Relaxed structures from a DFT study of an O vacancy in amorphous In-Ga-Zn oxide (In:Ga:Zn = 2:1:2)

They can include metastable forms and reference structures, such as a clean host or a free molecule. Learned potentials proposed many of the starting structures, and made any amorphous part.

A periodic cell (Ga14In28O90Zn28, charge +2), relaxed in r2SCAN:
160
Lattice="12.618 0 0 0 12.618 0 0 0 12.618" pbc="T T T"
O 4.228 10.386 0.016
O 8.591 6.687 0.088
In 1.569 9.319 0.12
Zn 5.708 4.204 0.171
Ga 6.84 7.176 0.4
O 4.185 3.088 0.74
O 11.3 5.974 0.716
In 10.593 8 0.715
O 9.421 9.907 0.735
O 7.57 3.647 0.794
In 9.495 4.787 0.862
O 2.962 7.913 0.865
O 12.319 0.065 1.093
O 5.569 5.943 1.1
Zn 5.122 1.47 1.194
O 12.26 9.388 1.202
Zn 12.17 2.012 1.444
O 1.299 5.24 1.445
O 6.486 8.664 1.442
O 6.968 11.528 1.525
Ga 8.101 0.414 1.566
O 1.52 2.189 1.623
In 10.901 11.222 1.613
Ga 7.821 9.902 1.712
Zn 2.661 3.772 1.776
In 4.243 9.384 1.843
O 2.169 10.507 1.91
In 1.998 0.124 2.053
O 11.056 3.374 2.122
O 6.793 1.511 2.301
Zn 12.206 5.058 2.324
Zn 2.409 6.636 2.329
O 9.623 0.052 2.5
O 4.191 0.553 2.722
Ga 7.492 3.279 2.673
O 8.715 4.956 2.829
O 10.303 7.71 2.754
Zn 5.295 5.593 3.143
In 0.76 9.486 3.143
Zn 5.768 11.938 3.099
O 3.38 4.946 3.176
O 4.024 7.718 3.29
O 8.54 9.798 3.397
O 1.124 7.456 3.61
O 11.602 10.638 3.615
Ga 9.631 6.281 3.682
O 4.924 10.234 3.678
O 6.035 3.751 3.764
Zn 4.835 2.056 3.912
O 1.228 0.282 4.045
Zn 10.384 3.449 4.002
O 11.256 5.405 4.042
O 8.597 2.536 4.102
Zn 8.948 0.564 4.262
O 6.317 6.756 4.324
In 10.297 9.068 4.347
Ga 5.425 8.431 4.404
O 7.276 12.054 4.519
Ga 2.828 4.369 4.847
Zn 2.898 7.441 4.941
O 1.5 10.173 4.976
Ga 7.848 10.37 4.991
In 12.147 12.165 5.05
O 3.325 2.623 5.146
O 1.034 4.452 5.153
In 0.055 6.46 5.247
O 9.205 7.217 5.23
Zn 2.092 1.107 5.565
O 5.773 1.623 5.629
O 6.802 9.039 5.589
O 10.23 0.284 5.654
In 7.226 3.196 5.663
In 3.386 10.496 5.669
Ga 7.486 6.789 5.756
O 11.615 8.329 5.848
O 3.607 5.672 5.9
O 4.216 8.578 5.896
O 10.757 3.309 5.958
O 9.394 10.08 6.02
O 8.163 5.005 6.194
Zn 6.333 12.485 6.173
O 1.567 7.439 6.382
O 0.32 1.189 6.545
In 0.11 3.43 6.717
O 4.969 11.221 6.728
In 0.667 9.324 6.828
Zn 10.019 1.816 6.997
Zn 5.164 5.617 7.023
O 12.1 11.138 6.951
In 4.46 2.443 7.114
In 10.037 5.104 7.069
O 12.107 5.53 7.152
Zn 5.619 9.083 7.184
O 6.473 7.022 7.282
Zn 9.603 11.613 7.277
O 3.037 0.838 7.37
O 8.126 2.15 7.383
O 5.98 3.91 7.413
Zn 2.622 6.298 7.542
In 10.25 8.704 7.574
O 2.335 10.297 7.608
O 7.58 11.961 7.574
Ga 12.379 0.047 7.973
O 2.966 3.621 8.091
Zn 4.344 12.196 8.272
O 10.596 0.408 8.413
O 10.117 6.803 8.408
Ga 7.435 0.945 8.66
O 5.516 1.159 8.681
O 0.13 2.869 8.703
O 9.858 3.842 8.738
O 12.249 8.492 8.653
In 7.721 3.954 8.793
O 4.266 6.221 8.801
Ga 12.207 6.545 8.756
In 1.936 1.876 8.929
O 9.427 10.075 8.855
O 6.059 9.152 9.035
O 1.453 6.297 9.064
Zn 7.559 10.552 9.081
In 6.138 7.018 9.432
O 0.941 12.597 9.419
In 2.201 10.616 9.591
O 7.739 5.79 9.787
In 3.507 4.547 9.924
O 4.067 11.462 10.037
O 8.285 12.544 9.97
O 7.379 2.391 10.119
Ga 10.074 0.143 10.275
In 11.417 3.378 10.299
O 11.682 5.63 10.325
Ga 2.168 7.311 10.409
O 3.123 8.834 10.402
Zn 11.997 9.064 10.548
In 5.28 2.109 10.604
O 3.121 2.403 10.578
In 9.618 6.239 10.569
O 5.363 4.188 10.846
In 5.175 9.631 10.94
O 11.251 1.362 11.01
O 7.268 10.349 11.145
O 0.789 10.421 11.131
O 10.341 8.244 11.207
Zn 9.279 9.964 11.186
O 10.797 11.296 11.159
O 2.763 5.821 11.426
O 9.704 4.064 11.531
O 5.698 7.544 11.498
O 0.701 7.683 11.545
In 0.064 12.426 11.575
O 0.476 3.485 11.712
Zn 7.175 12.206 11.693
Zn 8.409 2.593 11.799
Zn 3.807 12.151 11.912
O 5.47 0.616 12.04
In 0.453 5.551 12.102
Zn 2.007 2.313 12.239
O 2.095 0.258 12.388
O 8.514 0.803 12.473
Zn 4.133 6.675 12.511

A periodic cell (Ga14In28O90Zn28, charge +2), relaxed in HSE06:
160
Lattice="12.618 0 0 0 12.618 0 0 0 12.618" pbc="T T T"
O 8.581 6.646 0.038
O 4.336 10.399 0.023
In 1.465 9.256 0.125
Zn 5.704 4.197 0.179
Ga 6.844 7.156 0.371
O 11.282 5.955 0.726
In 10.649 7.991 0.693
O 4.186 3.088 0.763
O 7.574 3.635 0.807
In 9.475 4.792 0.849
O 9.449 9.927 0.76
O 2.949 7.929 0.853
O 12.29 0.04 1.063
O 5.562 5.945 1.077
Zn 5.139 1.474 1.2
O 12.245 9.381 1.249
O 6.532 8.638 1.407
Zn 12.179 1.979 1.481
O 1.296 5.232 1.455
O 6.999 11.525 1.51
Ga 8.12 0.405 1.568
O 1.529 2.167 1.628
Ga 7.823 9.892 1.709
In 10.91 11.219 1.676
Zn 2.659 3.768 1.802
In 4.222 9.38 1.814
O 2.155 10.504 1.884
In 2.03 0.121 2.063
O 11.084 3.347 2.164
O 6.819 1.504 2.301
Zn 12.198 5.03 2.329
Zn 2.392 6.644 2.331
O 9.636 0.058 2.512
O 4.205 0.557 2.728
Ga 7.502 3.273 2.684
O 10.27 7.711 2.717
O 8.743 4.945 2.822
Zn 5.282 5.595 3.136
Zn 5.782 11.922 3.075
O 3.366 4.945 3.207
In 0.801 9.502 3.171
O 4 7.722 3.283
O 8.566 9.825 3.374
O 1.116 7.474 3.621
O 4.998 10.191 3.587
O 11.633 10.632 3.633
Ga 9.643 6.283 3.672
O 6.048 3.751 3.766
Zn 4.846 2.064 3.932
O 1.222 0.284 4.039
Zn 10.383 3.459 4.02
O 8.594 2.541 4.123
O 11.266 5.427 4.052
Zn 8.934 0.567 4.264
O 6.295 6.77 4.31
In 10.303 9.06 4.304
Ga 5.415 8.452 4.374
O 7.27 12.048 4.523
Ga 2.828 4.386 4.883
Zn 2.901 7.448 4.945
O 1.517 10.182 5.003
Ga 7.853 10.364 4.963
In 12.151 12.185 5.044
O 3.335 2.64 5.164
O 1.039 4.465 5.207
O 9.187 7.243 5.194
In 0.056 6.462 5.263
O 10.243 0.286 5.632
Zn 2.08 1.151 5.559
O 5.783 1.635 5.649
O 6.802 9.047 5.562
In 7.235 3.203 5.679
Ga 7.48 6.781 5.721
O 11.602 8.325 5.817
In 3.341 10.473 5.806
O 3.598 5.69 5.929
O 4.226 8.594 5.887
O 10.759 3.324 5.984
O 9.406 10.074 5.964
O 8.188 5.014 6.143
Zn 6.327 12.478 6.172
O 1.554 7.468 6.378
O 0.327 1.23 6.546
O 4.948 11.236 6.747
In 0.091 3.464 6.754
In 0.616 9.325 6.832
O 12.135 11.174 6.924
Zn 10.017 1.803 6.972
Zn 5.168 5.608 7.031
In 4.474 2.439 7.127
In 10.017 5.088 7.106
O 12.074 5.562 7.171
Zn 5.662 9.055 7.168
Zn 9.621 11.589 7.247
O 6.489 7.018 7.262
O 3.036 0.853 7.385
O 8.134 2.155 7.395
O 6.004 3.908 7.421
In 10.193 8.653 7.482
Zn 2.629 6.375 7.568
O 7.587 11.967 7.568
O 2.282 10.246 7.665
Ga 12.411 0.068 7.958
O 3.01 3.61 8.124
Zn 4.339 12.214 8.3
O 10.621 0.405 8.376
O 10.079 6.808 8.4
O 12.171 8.538 8.636
Ga 7.447 0.935 8.657
O 5.527 1.158 8.688
O 0.148 2.888 8.724
O 9.462 10.069 8.746
O 9.844 3.842 8.767
In 7.717 3.93 8.836
O 4.29 6.222 8.795
Ga 12.176 6.59 8.782
In 1.947 1.889 8.939
O 6.077 9.143 9.033
O 1.422 6.378 9.058
Zn 7.61 10.546 9.082
In 6.155 7.02 9.413
O 0.952 12.604 9.414
In 2.2 10.584 9.635
O 7.742 5.786 9.772
In 3.552 4.552 9.924
O 4.054 11.437 10.042
O 8.31 12.533 9.961
O 7.379 2.362 10.131
Ga 10.106 0.099 10.202
In 11.414 3.365 10.316
O 11.645 5.634 10.324
O 3.103 8.818 10.444
Zn 11.709 9.423 10.359
Ga 2.118 7.307 10.462
In 5.276 2.094 10.601
O 3.126 2.398 10.583
In 9.607 6.258 10.569
O 5.38 4.155 10.847
In 5.174 9.611 10.928
O 11.264 1.301 10.978
O 10.822 11.199 11.016
O 0.773 10.42 11.143
O 7.263 10.361 11.13
O 10.301 8.273 11.217
Zn 9.191 9.956 11.336
O 2.788 5.804 11.4
O 5.709 7.539 11.471
O 9.72 4.021 11.553
O 0.69 7.604 11.626
In 0.091 12.429 11.577
O 0.462 3.48 11.716
Zn 7.168 12.218 11.696
Zn 8.419 2.565 11.812
Zn 3.815 12.126 11.923
O 5.465 0.625 12.037
In 0.43 5.526 12.122
Zn 2.021 2.313 12.246
O 2.104 0.249 12.404
O 8.533 0.776 12.477
Zn 4.128 6.698 12.491

A periodic cell (Ga14In28O90Zn28, charge +2), relaxed in r2SCAN:
160
Lattice="12.618 0 0 0 12.618 0 0 0 12.618" pbc="T T T"
Zn 6.14 4.215 0.104
In 1.648 9.372 0.178
O 4.501 3.126 0.343
Ga 6.9 7.208 0.251
In 10.629 7.961 0.701
O 9.487 9.882 0.697
In 9.545 4.787 0.831
O 11.386 5.899 0.781
O 2.997 7.867 0.836
O 7.789 3.534 0.9
O 12.343 12.515 0.922
O 5.711 5.909 0.961
O 6.542 8.722 1.218
O 12.338 9.293 1.214
Zn 5.307 1.602 1.265
O 1.404 5.072 1.392
O 7.125 11.557 1.416
Ga 8.275 0.478 1.555
O 1.864 1.949 1.63
Zn 2.945 3.641 1.603
In 10.955 11.161 1.626
Ga 7.887 9.884 1.673
In 4.301 9.321 1.78
Zn 12.353 1.523 2.109
O 2.239 10.48 2.07
Zn 2.484 6.535 2.3
O 6.959 1.489 2.372
O 11.361 3.126 2.369
Zn 12.343 4.824 2.38
O 9.734 0.06 2.539
O 4.402 0.542 2.608
O 10.236 7.668 2.721
In 2.303 12.587 2.713
Ga 7.631 3.281 2.797
O 8.834 4.902 2.803
Zn 5.95 11.936 3.012
O 3.507 4.806 3.052
Zn 5.375 5.586 3.205
O 4.109 7.644 3.219
In 0.728 9.407 3.171
O 8.503 9.782 3.387
O 5.253 10.155 3.42
O 0.478 0.466 3.584
O 1.218 7.399 3.593
O 11.504 10.488 3.59
Ga 9.682 6.217 3.69
O 6.213 3.867 3.839
O 11.302 5.372 4.049
Zn 10.565 3.337 4.135
Zn 8.933 0.59 4.274
O 8.685 2.555 4.256
O 6.412 6.836 4.266
Ga 5.468 8.479 4.344
Zn 4.504 1.405 4.373
In 10.229 8.973 4.357
O 7.274 12.069 4.593
Ga 2.887 4.321 4.753
O 3.117 12.505 4.756
Zn 2.933 7.46 4.893
O 1.078 4.457 5.034
O 1.269 10.296 4.983
Ga 7.817 10.35 4.979
In 12.063 12.027 5.018
In 0.094 6.404 5.227
O 9.201 7.126 5.247
O 3.254 2.615 5.332
O 6.761 9.071 5.639
O 10.169 0.228 5.678
In 7.088 3.211 5.698
O 3.698 5.711 5.685
O 4.126 8.783 5.711
In 3.253 10.688 5.735
Ga 7.457 6.75 5.786
O 11.591 8.237 5.838
Zn 2.106 1.011 5.928
O 5.669 1.59 5.905
O 9.34 10.008 6.028
O 10.934 3.287 6.083
Zn 6.269 12.402 6.226
O 8.088 4.998 6.361
O 1.588 7.407 6.367
O 0.287 0.996 6.476
In 0.394 3.459 6.805
In 0.615 9.274 6.787
Zn 10.021 1.812 6.933
O 4.958 11.193 6.919
In 10.059 5.059 7.044
Zn 5.064 5.597 7.024
O 11.859 10.995 6.957
Zn 5.463 9.139 7.129
O 12.16 5.487 7.188
O 6.314 7.045 7.222
Zn 9.629 11.567 7.239
O 8.119 2.277 7.368
In 4.234 2.602 7.421
Zn 2.523 6.07 7.391
O 5.864 3.907 7.524
In 10.256 8.704 7.574
O 2.205 10.342 7.562
O 2.446 4.005 7.679
O 7.63 11.945 7.693
O 2.993 0.927 7.756
Ga 12.248 12.565 7.885
O 10.518 0.443 8.374
O 10.152 6.792 8.389
Zn 4.446 12.302 8.398
Ga 7.436 0.97 8.495
O 0.159 2.678 8.732
Ga 12.179 6.551 8.745
O 12.262 8.478 8.654
O 9.773 3.991 8.832
O 4.155 6.033 8.831
O 5.648 1.219 8.898
In 7.639 3.989 8.869
O 9.321 9.987 8.886
O 5.928 9.133 8.994
Zn 7.439 10.386 8.953
O 1.439 6.319 9.1
O 0.71 12.317 9.33
In 1.783 1.536 9.419
In 5.97 7.017 9.363
In 2.13 10.608 9.548
O 7.664 5.907 9.728
In 2.652 4.577 9.76
O 3.5 2.713 9.85
O 8.405 1.276 9.992
O 3.972 11.488 10.064
Ga 10.025 0.472 10.245
In 11.418 3.457 10.199
O 3.158 8.865 10.232
O 11.697 5.652 10.353
Ga 2.249 7.354 10.403
In 9.582 6.22 10.501
Zn 12.101 8.923 10.58
In 5.176 2.101 10.829
O 6.717 3.468 10.841
In 5.1 9.708 10.897
O 11.371 1.511 10.989
Zn 9.353 10.003 11.017
O 7.215 10.542 10.956
O 10.585 11.519 11.017
O 0.949 3.711 11.248
O 10.388 8.249 11.195
O 0.77 10.381 11.179
O 2.83 5.87 11.411
O 5.672 7.604 11.429
O 1.984 0.685 11.465
O 9.745 4.052 11.516
In 12.533 12.358 11.479
O 0.788 7.697 11.562
Zn 8.391 2.576 11.684
Zn 3.603 12.216 11.898
Zn 7.04 12.133 11.962
In 0.507 5.628 12.144
O 5.335 0.527 12.156
O 8.471 0.776 12.418
Zn 1.546 2.332 12.419
Zn 4.205 6.624 12.507
O 8.643 6.654 12.612
O 3.953 10.386 12.574

A periodic cell (Ga14In28O90Zn28, charge +2), relaxed in HSE06:
160
Lattice="12.618 0 0 0 12.618 0 0 0 12.618" pbc="T T T"
Zn 6.133 4.209 0.127
Ga 6.889 7.217 0.224
In 1.642 9.37 0.178
O 4.507 3.121 0.372
In 10.655 7.974 0.702
O 9.512 9.886 0.708
In 9.503 4.84 0.806
O 11.372 5.902 0.772
O 2.991 7.877 0.827
O 7.792 3.548 0.909
O 5.705 5.922 0.928
O 12.305 12.507 0.898
O 6.559 8.725 1.194
O 12.36 9.285 1.223
Zn 5.311 1.585 1.273
O 1.403 5.089 1.393
O 7.137 11.552 1.409
Ga 8.277 0.474 1.541
O 1.879 1.928 1.628
Zn 2.936 3.636 1.622
In 10.957 11.161 1.647
Ga 7.899 9.879 1.662
In 4.299 9.315 1.761
Zn 12.385 1.496 2.12
O 2.241 10.486 2.067
Zn 2.472 6.548 2.308
O 6.979 1.493 2.365
O 11.419 3.096 2.428
Zn 12.33 4.811 2.365
O 9.725 0.05 2.53
O 4.412 0.531 2.633
O 10.245 7.672 2.708
In 2.33 12.57 2.741
Ga 7.652 3.278 2.801
O 8.873 4.895 2.793
Zn 5.964 11.916 3.006
O 3.495 4.798 3.078
Zn 5.363 5.569 3.228
O 4.086 7.657 3.214
In 0.741 9.415 3.174
O 8.514 9.784 3.375
O 5.271 10.132 3.375
O 0.494 0.404 3.576
O 1.211 7.413 3.609
O 11.513 10.475 3.593
Ga 9.7 6.221 3.68
O 6.243 3.869 3.846
O 11.313 5.385 4.056
Zn 10.578 3.341 4.153
Zn 8.93 0.581 4.261
O 8.694 2.553 4.264
O 6.381 6.84 4.27
Ga 5.449 8.485 4.332
In 10.23 8.969 4.348
Zn 4.509 1.406 4.391
O 7.271 12.053 4.597
Ga 2.882 4.33 4.781
O 3.119 12.501 4.781
Zn 2.924 7.474 4.904
O 1.274 10.279 4.99
Ga 7.821 10.335 4.963
In 12.065 12.017 5.019
O 1.084 4.466 5.089
In 0.089 6.408 5.235
O 9.178 7.153 5.2
O 3.265 2.624 5.343
O 6.745 9.079 5.619
O 10.176 0.215 5.661
In 7.11 3.216 5.702
O 3.695 5.72 5.703
O 4.115 8.809 5.699
Ga 7.457 6.752 5.763
O 11.577 8.234 5.839
In 3.229 10.696 5.774
Zn 2.114 1.025 5.948
O 5.687 1.6 5.914
O 9.336 9.995 6.02
O 10.939 3.292 6.112
Zn 6.273 12.398 6.229
O 8.113 5.007 6.314
O 1.571 7.407 6.374
O 0.293 0.988 6.481
In 0.387 3.482 6.835
In 0.6 9.265 6.782
Zn 10.023 1.792 6.914
O 11.863 10.991 6.942
O 4.942 11.208 6.928
Zn 5.077 5.601 7.03
In 10.046 5.038 7.076
Zn 5.464 9.149 7.113
O 12.14 5.492 7.192
O 6.335 7.044 7.213
Zn 9.626 11.555 7.23
O 8.127 2.291 7.376
In 4.253 2.609 7.404
Zn 2.524 6.076 7.395
O 5.88 3.908 7.529
In 10.248 8.688 7.563
O 2.171 10.336 7.573
O 2.48 3.998 7.695
O 7.627 11.962 7.704
O 3.006 0.962 7.777
Ga 12.256 12.548 7.876
O 10.528 0.432 8.353
O 10.138 6.792 8.379
Zn 4.448 12.324 8.411
Ga 7.437 0.986 8.498
O 12.25 8.466 8.647
Ga 12.175 6.547 8.744
O 0.179 2.712 8.75
O 4.172 6.041 8.829
O 5.651 1.239 8.911
In 7.631 3.982 8.899
O 9.755 4.014 8.87
O 9.315 9.967 8.867
O 5.923 9.13 8.982
Zn 7.438 10.39 8.957
O 1.437 6.308 9.1
In 5.984 7.027 9.346
O 0.716 12.32 9.32
In 1.776 1.541 9.423
In 2.123 10.605 9.552
In 2.686 4.59 9.749
O 7.658 5.906 9.722
O 3.459 2.715 9.935
O 8.423 1.292 9.98
O 3.958 11.476 10.055
Ga 10.036 0.482 10.214
In 11.428 3.467 10.227
O 3.14 8.859 10.222
O 11.683 5.662 10.347
Ga 2.236 7.349 10.401
In 9.579 6.214 10.482
Zn 12.104 8.907 10.575
In 5.167 2.111 10.839
O 6.71 3.457 10.842
In 5.086 9.7 10.876
O 7.192 10.543 10.945
O 11.38 1.508 10.96
Zn 9.369 10.003 10.994
O 10.584 11.527 10.979
O 10.39 8.248 11.207
O 0.772 10.375 11.178
O 0.896 3.719 11.29
O 2.828 5.867 11.395
O 5.667 7.616 11.403
O 1.958 0.668 11.456
O 9.752 4.054 11.53
In 12.519 12.348 11.468
O 0.787 7.685 11.566
Zn 8.396 2.578 11.692
Zn 3.597 12.206 11.884
Zn 7.022 12.128 11.964
O 5.316 0.532 12.146
In 0.499 5.627 12.152
O 8.449 0.776 12.409
Zn 1.532 2.311 12.413
Zn 4.2 6.641 12.484
O 8.625 6.658 12.575
O 3.956 10.372 12.56

A periodic cell (Ga14In28O90Zn28, charge +2), relaxed in r2SCAN:
160
Lattice="12.618 0 0 0 12.618 0 0 0 12.618" pbc="T T T"
Zn 6.179 4.152 0.153
Ga 6.891 7.148 0.202
O 4.558 3.038 0.341
In 1.596 9.323 0.275
In 10.821 7.938 0.637
O 5.68 5.866 0.785
O 11.4 5.863 0.832
O 3.051 7.803 0.804
O 9.55 9.877 0.813
In 9.55 4.83 0.92
O 12.361 12.57 0.889
O 7.826 3.555 0.989
Zn 5.377 1.494 1.238
O 6.56 8.673 1.171
O 12.336 9.32 1.338
O 1.439 4.994 1.406
O 7.131 11.514 1.432
Ga 8.279 0.387 1.585
Zn 3.001 3.559 1.583
O 1.935 1.864 1.695
Ga 7.869 9.845 1.68
In 11.056 11.198 1.686
In 4.361 9.22 1.77
O 2.287 10.407 2.126
Zn 12.44 1.532 2.164
Zn 2.547 6.464 2.284
O 7.003 1.472 2.372
O 11.426 3.1 2.46
Zn 12.419 4.788 2.469
O 4.461 0.482 2.617
O 9.743 12.612 2.587
O 10.219 7.604 2.658
In 2.384 12.514 2.762
Ga 7.65 3.248 2.87
O 8.919 4.841 2.938
O 3.502 4.705 3.03
Zn 5.955 11.837 3.012
O 4.156 7.593 3.264
In 0.807 9.359 3.275
O 8.469 9.693 3.375
O 5.243 10.079 3.455
O 0.542 0.404 3.578
Zn 5.246 5.495 3.609
O 1.289 7.338 3.611
O 11.608 10.529 3.634
Ga 9.774 6.209 3.76
O 6.225 3.784 3.934
O 11.376 5.375 4.123
Zn 10.558 3.337 4.178
In 10.293 8.999 4.175
Zn 8.946 0.559 4.298
O 8.693 2.505 4.329
O 6.509 6.806 4.28
Zn 4.592 1.376 4.359
Ga 5.524 8.426 4.388
O 7.282 12.044 4.573
Ga 2.893 4.238 4.767
O 3.207 12.416 4.8
Zn 2.99 7.333 4.94
O 1.1 4.406 5.031
Ga 7.873 10.346 4.962
O 1.326 10.309 5.06
In 12.095 12.098 5.052
O 3.313 2.533 5.296
In 0.214 6.358 5.319
O 9.244 7.15 5.334
O 3.946 5.611 5.42
O 10.19 0.222 5.702
O 11.647 8.209 5.665
O 6.798 9.111 5.657
In 7.109 3.147 5.775
Ga 7.521 6.598 5.795
O 4.203 8.661 5.827
In 3.294 10.568 5.764
Zn 2.201 0.96 5.945
O 9.463 10.009 5.872
O 5.706 1.526 5.954
O 10.954 3.223 6.13
Zn 6.261 12.307 6.204
O 8.186 4.895 6.343
O 0.367 1.092 6.44
O 1.663 7.488 6.4
In 0.436 3.416 6.826
In 0.497 9.318 6.774
Zn 9.982 1.772 6.97
Zn 4.992 5.654 6.973
O 4.926 11.16 6.959
O 12.005 11.15 6.992
In 10.115 4.908 7.161
O 12.191 5.464 7.244
O 6.433 6.985 7.216
In 10.059 8.378 7.189
Zn 5.602 9.209 7.159
Zn 9.78 11.451 7.216
In 4.284 2.541 7.418
O 8.09 2.197 7.493
O 2.463 3.8 7.588
O 5.842 3.955 7.577
O 7.65 11.815 7.616
O 2.35 9.834 7.694
O 3.011 0.884 7.822
Ga 12.327 0.161 7.931
Zn 2.843 7.79 7.95
O 10.523 0.4 8.375
O 10.095 6.687 8.388
Zn 4.45 12.277 8.449
Ga 7.378 0.807 8.48
O 12.087 8.505 8.526
O 4.177 6.416 8.626
O 9.483 9.843 8.598
O 0.097 2.525 8.744
Ga 12.18 6.595 8.777
O 5.619 1.212 8.918
O 9.761 3.804 8.907
In 7.618 3.9 8.943
O 6.059 9.157 9.011
Zn 7.649 10.341 9.012
O 1.447 6.593 9.087
In 2.816 4.901 9.308
In 6.128 7.051 9.317
O 0.805 12.341 9.33
In 1.873 1.676 9.477
In 2.127 10.577 9.597
O 3.529 2.968 9.845
O 7.681 5.811 9.793
Zn 11.077 9.511 9.847
O 8.232 0.613 10.063
O 4.018 11.38 10.071
Ga 10.012 0.244 10.204
O 3.128 8.727 10.167
In 11.398 3.337 10.284
O 11.7 5.625 10.337
In 9.597 6.197 10.565
Ga 2.026 7.39 10.67
In 5.089 2.159 10.868
O 6.839 3.283 10.886
In 5.115 9.647 10.904
O 10.664 11.213 10.85
O 11.268 1.317 10.981
O 7.317 10.507 10.997
O 10.226 8.273 11.189
O 2.79 5.767 11.273
O 1.002 10.501 11.329
O 2.123 0.743 11.45
O 0.642 3.505 11.432
O 5.7 7.593 11.351
Zn 9.125 9.971 11.514
In 0.006 12.339 11.46
O 9.791 4.015 11.611
Zn 7.171 12.33 11.659
Zn 8.48 2.567 11.874
O 0.676 7.598 11.874
Zn 3.667 12.151 11.899
O 5.409 0.506 12.083
In 0.477 5.469 12.179
Zn 4.179 6.527 12.376
O 8.626 0.764 12.485
Zn 1.469 2.234 12.525
O 8.637 6.592 12.615
O 4.059 10.349 12.6

A periodic cell (Ga14In28O90Zn28, charge +2), relaxed in HSE06:
160
Lattice="12.618 0 0 0 12.618 0 0 0 12.618" pbc="T T T"
Zn 6.155 4.152 0.187
Ga 6.879 7.159 0.167
In 1.583 9.316 0.278
O 4.554 3.028 0.359
In 10.825 7.95 0.641
O 5.67 5.887 0.742
O 11.373 5.878 0.836
O 3.044 7.82 0.792
O 9.561 9.885 0.813
In 9.51 4.877 0.903
O 12.328 12.561 0.871
O 7.814 3.578 1.001
O 6.573 8.678 1.138
Zn 5.381 1.477 1.239
O 12.342 9.312 1.342
O 1.436 5.021 1.426
O 7.145 11.517 1.423
Ga 8.284 0.388 1.572
Zn 2.985 3.552 1.616
O 1.946 1.84 1.691
In 4.372 9.211 1.742
Ga 7.87 9.846 1.669
In 11.056 11.193 1.694
O 2.282 10.416 2.116
Zn 12.469 1.508 2.176
Zn 2.547 6.477 2.303
O 7.023 1.48 2.366
O 11.476 3.073 2.52
Zn 12.408 4.774 2.469
O 4.469 0.477 2.637
O 9.739 12.6 2.575
O 10.224 7.609 2.656
In 2.405 12.501 2.785
Ga 7.669 3.251 2.88
O 8.938 4.847 2.924
Zn 5.967 11.825 3
O 3.49 4.689 3.064
O 4.137 7.603 3.253
In 0.821 9.365 3.272
O 8.483 9.692 3.356
O 5.283 10.052 3.396
O 0.561 0.366 3.587
O 1.285 7.354 3.633
O 11.613 10.515 3.628
Zn 5.235 5.471 3.652
Ga 9.785 6.211 3.755
O 6.255 3.782 3.955
O 11.381 5.383 4.133
Zn 10.583 3.336 4.21
In 10.295 8.996 4.168
Zn 8.944 0.554 4.283
O 8.708 2.506 4.337
O 6.487 6.807 4.285
Zn 4.595 1.379 4.375
Ga 5.508 8.427 4.371
O 7.282 12.03 4.571
Ga 2.887 4.242 4.805
O 3.199 12.409 4.817
Zn 2.988 7.343 4.95
Ga 7.869 10.327 4.934
In 12.091 12.084 5.041
O 1.101 4.413 5.085
O 1.331 10.285 5.062
O 3.318 2.533 5.303
In 0.208 6.358 5.326
O 9.23 7.163 5.31
O 3.948 5.617 5.431
O 6.782 9.117 5.635
O 10.2 0.21 5.682
O 11.636 8.201 5.663
In 7.134 3.148 5.786
Ga 7.519 6.597 5.781
O 4.191 8.692 5.804
In 3.268 10.578 5.802
O 9.451 9.994 5.854
Zn 2.196 0.979 5.951
O 5.724 1.534 5.963
O 10.97 3.23 6.169
Zn 6.266 12.304 6.201
O 8.205 4.902 6.321
O 1.654 7.479 6.411
O 0.365 1.081 6.481
In 0.495 9.29 6.763
In 0.446 3.449 6.874
Zn 10.003 1.753 6.958
Zn 4.996 5.645 6.986
O 12 11.109 6.951
O 4.916 11.172 6.959
Zn 5.599 9.222 7.139
In 10.107 4.898 7.191
O 12.173 5.476 7.246
O 6.438 6.982 7.206
In 10.058 8.37 7.168
Zn 9.754 11.443 7.191
In 4.302 2.541 7.411
O 8.11 2.207 7.503
O 2.521 3.819 7.575
O 5.859 3.946 7.585
O 7.646 11.831 7.618
O 2.323 9.838 7.7
O 3.024 0.901 7.826
Ga 12.331 0.07 7.907
Zn 2.816 7.772 7.975
O 10.547 0.378 8.353
O 10.081 6.697 8.374
Ga 7.384 0.823 8.482
O 12.09 8.494 8.52
Zn 4.459 12.29 8.455
O 4.184 6.41 8.635
O 9.478 9.828 8.57
O 0.168 2.655 8.806
Ga 12.172 6.592 8.78
O 5.627 1.221 8.926
O 9.747 3.832 8.944
In 7.614 3.907 8.961
O 6.057 9.159 8.996
Zn 7.653 10.345 9.008
O 1.439 6.566 9.093
In 2.829 4.891 9.309
In 6.133 7.061 9.296
O 0.805 12.321 9.315
In 1.87 1.653 9.462
In 2.125 10.56 9.605
O 7.676 5.825 9.779
Zn 11.05 9.487 9.829
O 3.495 2.96 9.885
O 8.252 0.599 10.047
O 4.007 11.363 10.056
Ga 10.029 0.242 10.177
O 3.105 8.709 10.151
In 11.399 3.356 10.321
O 11.677 5.645 10.342
In 9.59 6.205 10.55
Ga 2.014 7.368 10.668
O 10.672 11.212 10.824
O 11.29 1.309 10.939
In 5.079 2.179 10.873
O 6.828 3.282 10.877
In 5.115 9.646 10.884
O 7.323 10.512 10.985
O 10.221 8.275 11.2
O 2.789 5.759 11.262
O 5.697 7.61 11.319
O 1.031 10.514 11.346
O 2.098 0.734 11.428
O 0.562 3.527 11.54
Zn 9.135 9.988 11.519
In -0.001 12.328 11.455
O 9.787 4.022 11.631
Zn 7.17 12.341 11.639
Zn 8.466 2.589 11.892
O 0.681 7.59 11.879
Zn 3.671 12.142 11.878
O 5.398 0.518 12.063
In 0.455 5.484 12.214
Zn 4.171 6.551 12.347
O 8.609 0.781 12.477
Zn 1.464 2.214 12.515
O 8.616 6.597 12.578
O 4.09 10.344 12.584
